Relaxed crystal structures

Na2HfO3 (C2/m), relaxed in r2SCAN+rVV10:
{"group": "C2/m", "cell": {"a": 5.568, "b": 9.621, "c": 5.731, "beta": 109.3}, "sites": [["Hf", "4g", 0, 0.3324, 0], ["Na", "2a", 0, 0, 0], ["Na", "2d", 0, 0.5, 0.5], ["Na", "4h", 0, 0.1575, 0.5], ["O", "8j", 0.7433, 0.1848, 0.7884], ["O", "4i", 0.7027, 0, 0.2135]]}

ThHfO4 (I41/a), relaxed in r2SCAN+rVV10:
{"group": "I4_1/a", "origin": 2, "cell": {"a": 5.365, "c": 11.08}, "sites": [["Hf", "4a", 0, 0.25, 0.125], ["Th", "4b", 0, 0.25, 0.625], ["O", "16f", 0.1999, 0.0057, 0.2228]]}

ThHfO4 (C2/c), relaxed in r2SCAN+rVV10:
{"group": "I2/a", "cell": {"a": 5.526, "b": 11.178, "c": 5.247, "beta": 95.89}, "sites": [["Hf", "4e", 0.25, 0.1534, 0], ["Th", "4e", 0.25, 0.6159, 0], ["O", "8f", 0.0878, 0.4648, 0.2492], ["O", "8f", -0.0096, 0.7241, 0.2637]]}

ThHfO4 (P2/c), relaxed in r2SCAN+rVV10:
{"group": "P2/c", "cell": {"a": 5.306, "b": 5.563, "c": 5.496, "beta": 96.06}, "sites": [["Th", "2e", 0, 0.7657, 0.25], ["Hf", "2f", 0.5, 0.3049, 0.25], ["O", "4g", 0.2644, 0.4506, 0.4898], ["O", "4g", 0.2467, 0.07, 0.0904]]}
